Relaxed structures: Ba2MgS2Br2

In Ba2MgS2Br2, a fraction x of the Ba atoms was replaced by Sr. Every composition used one cell of 14 atoms with 4 of these sites, and the atoms and the lattice relaxed.

Ba2MgS2Br2 (Fmmm), relaxed in HSE06 (VASP):
{"group": "Fmmm", "cell": {"a": 7.018, "b": 7.018, "c": 16.665}, "sites": [["Ba", "8i", 0, 0, 0.3812], ["Br", "8i", 0, 0, 0.1797], ["Mg", "4a", 0, 0, 0], ["S", "8e", 0.25, 0.25, 0]]}

Ba2MgS2Br2 (started in Fmmm), relaxed in PBEsol (VASP):
{"group": "I4/mmm", "cell": {"a": 4.918, "c": 16.371}, "sites": [["Ba", "4e", 0, 0, 0.3806], ["Br", "4e", 0, 0, 0.1794], ["Mg", "2a", 0, 0, 0], ["S", "4c", 0, 0.5, 0]]}

Ba2MgS2Br2 (started in Fmmm), relaxed in r2SCAN (VASP):
{"group": "I4/mmm", "cell": {"a": 4.961, "c": 16.701}, "sites": [["Ba", "4e", 0, 0, 0.3806], ["Br", "4e", 0, 0, 0.1796], ["Mg", "2a", 0, 0, 0], ["S", "4c", 0, 0.5, 0]]}

Ba3SrMg2S4Br4 (Amm2), relaxed in PBEsol (VASP):
{"group": "Amm2", "cell": {"a": 6.937, "b": 6.936, "c": 16.191}, "sites": [["Ba", "2a", 0, 0, 0.379], ["Ba", "2b", 0.5, 0, 0.1217], ["Ba", "2b", 0.5, 0, 0.881], ["Br", "2a", 0, 0, 0.1791], ["Br", "2a", 0, 0, 0.8119], ["Br", "2b", 0.5, 0, 0.3223], ["Br", "2b", 0.5, 0, 0.6796], ["Mg", "2a", 0, 0, 0.0038], ["Mg", "2b", 0.5, 0, 0.5027], ["S", "8f", 0.2477, 0.2484, 0.5015], ["Sr", "2a", 0, 0, 0.6128]]}

Ba3SrMg2S4Br4 (Amm2), relaxed in r2SCAN (VASP):
{"group": "Amm2", "cell": {"a": 6.993, "b": 6.991, "c": 16.51}, "sites": [["Ba", "2a", 0, 0, 0.6211], ["Ba", "2b", 0.5, 0, 0.1193], ["Ba", "2b", 0.5, 0, 0.8783], ["Br", "2a", 0, 0, 0.1903], ["Br", "2a", 0, 0, 0.8212], ["Br", "2b", 0.5, 0, 0.3209], ["Br", "2b", 0.5, 0, 0.6781], ["Mg", "2a", 0, 0, 0.9931], ["Mg", "2b", 0.5, 0, 0.496], ["S", "8f", 0.2477, 0.2485, 0.4984], ["Sr", "2a", 0, 0, 0.388]]}

BaSrMgS2Br2 (Cmcm), relaxed in PBEsol (VASP):
{"group": "Cmcm", "cell": {"a": 6.912, "b": 16.001, "c": 6.922}, "sites": [["Ba", "4c", 0, 0.3731, 0.25], ["Br", "4c", 0, 0.0625, 0.75], ["Br", "4c", 0, 0.4273, 0.75], ["Mg", "4c", 0, 0.25, 0.75], ["S", "8d", 0.25, 0.25, 0], ["Sr", "4c", 0, 0.1373, 0.25]]}

BaSrMgS2Br2 (Cmcm), relaxed in r2SCAN (VASP):
{"group": "Cmcm", "cell": {"a": 6.964, "b": 16.29, "c": 6.976}, "sites": [["Ba", "4c", 0, 0.1266, 0.25], ["Br", "4c", 0, 0.0729, 0.75], ["Br", "4c", 0, 0.4383, 0.75], ["Mg", "4c", 0, 0.2485, 0.75], ["S", "8d", 0.25, 0.25, 0], ["Sr", "4c", 0, 0.3623, 0.25]]}

BaSr3Mg2S4Br4 (Amm2), unstable to distortion according to a learned potential, relaxed in PBEsol (VASP):
{"group": "Amm2", "cell": {"a": 6.9, "b": 6.898, "c": 15.782}, "sites": [["Ba", "2a", 0, 0, 0.3777], ["Br", "2a", 0, 0, 0.1777], ["Br", "2a", 0, 0, 0.8142], ["Br", "2b", 0.5, 0, 0.3147], ["Br", "2b", 0.5, 0, 0.687], ["Mg", "2a", 0, 0, 0.0015], ["Mg", "2b", 0.5, 0, 0.5026], ["S", "8f", 0.2524, 0.2483, 0.0016], ["Sr", "2a", 0, 0, 0.6153], ["Sr", "2b", 0.5, 0, 0.1173], ["Sr", "2b", 0.5, 0, 0.8855]]}

BaSr3Mg2S4Br4 (Amm2), unstable to distortion according to a learned potential, relaxed in r2SCAN (VASP):
{"group": "Amm2", "cell": {"a": 6.948, "b": 6.946, "c": 16.051}, "sites": [["Ba", "2a", 0, 0, 0.6229], ["Br", "2a", 0, 0, 0.1867], ["Br", "2a", 0, 0, 0.8227], ["Br", "2b", 0.5, 0, 0.3133], ["Br", "2b", 0.5, 0, 0.6862], ["Mg", "2a", 0, 0, 0.9963], ["Mg", "2b", 0.5, 0, 0.4958], ["S", "8f", 0.2524, 0.2484, 0.9984], ["Sr", "2a", 0, 0, 0.3851], ["Sr", "2b", 0.5, 0, 0.1144], ["Sr", "2b", 0.5, 0, 0.8831]]}

Sr2MgS2Br2 (I4/mmm), relaxed in HSE06 (VASP):
{"group": "I4/mmm", "cell": {"a": 4.902, "c": 15.774}, "sites": [["Br", "4e", 0, 0, 0.1856], ["Mg", "2a", 0, 0, 0], ["S", "4c", 0, 0.5, 0], ["Sr", "4e", 0, 0, 0.3835]]}

Sr2MgS2Br2 (I4/mmm), relaxed in PBEsol (VASP):
{"group": "I4/mmm", "cell": {"a": 4.864, "c": 15.568}, "sites": [["Br", "4e", 0, 0, 0.1853], ["Mg", "2a", 0, 0, 0], ["S", "4c", 0, 0.5, 0], ["Sr", "4e", 0, 0, 0.3832]]}

Sr2MgS2Br2 (I4/mmm), relaxed in r2SCAN (VASP):
{"group": "I4/mmm", "cell": {"a": 4.897, "c": 15.802}, "sites": [["Br", "4e", 0, 0, 0.1854], ["Mg", "2a", 0, 0, 0], ["S", "4c", 0, 0.5, 0], ["Sr", "4e", 0, 0, 0.3832]]}
